Relaxed crystal structures

Ba4Al2O7 (R-3m), relaxed in PBE:
{"group": "R-3m", "cell": {"a": 6.215, "c": 24.579}, "sites": [["O", "3a", 0, 0, 0], ["Al", "6c", 0, 0, 0.072], ["Ba", "6c", 0, 0, 0.195], ["Ba", "6c", 0, 0, 0.3849], ["O", "18h", 0.1476, 0.8524, 0.104]]}

Ba2Be2Al2O7 (R-3m), relaxed in PBE:
{"group": "R-3m", "cell": {"a": 5.471, "c": 24.463}, "sites": [["O", "3a", 0, 0, 0], ["Al", "6c", 0, 0, 0.0698], ["Ba", "6c", 0, 0, 0.2089], ["Be", "6c", 0, 0, 0.4318], ["O", "18h", 0.1694, 0.8306, 0.102]]}

Ba2Lu2Be2O7 (R-3m), relaxed in PBE:
{"group": "R-3m", "cell": {"a": 5.706, "c": 28.364}, "sites": [["O", "3a", 0, 0, 0], ["Lu", "6c", 0, 0, 0.0721], ["Ba", "6c", 0, 0, 0.1968], ["Be", "6c", 0, 0, 0.4453], ["O", "18h", 0.1764, 0.8236, 0.113]]}

Yb2Be2Al2O7 (R-3m), relaxed in PBE:
{"group": "R-3m", "cell": {"a": 5.287, "c": 23.714}, "sites": [["O", "3a", 0, 0, 0], ["Al", "6c", 0, 0, 0.0717], ["Yb", "6c", 0, 0, 0.1986], ["Be", "6c", 0, 0, 0.4392], ["O", "18h", 0.1665, 0.8335, 0.11]]}
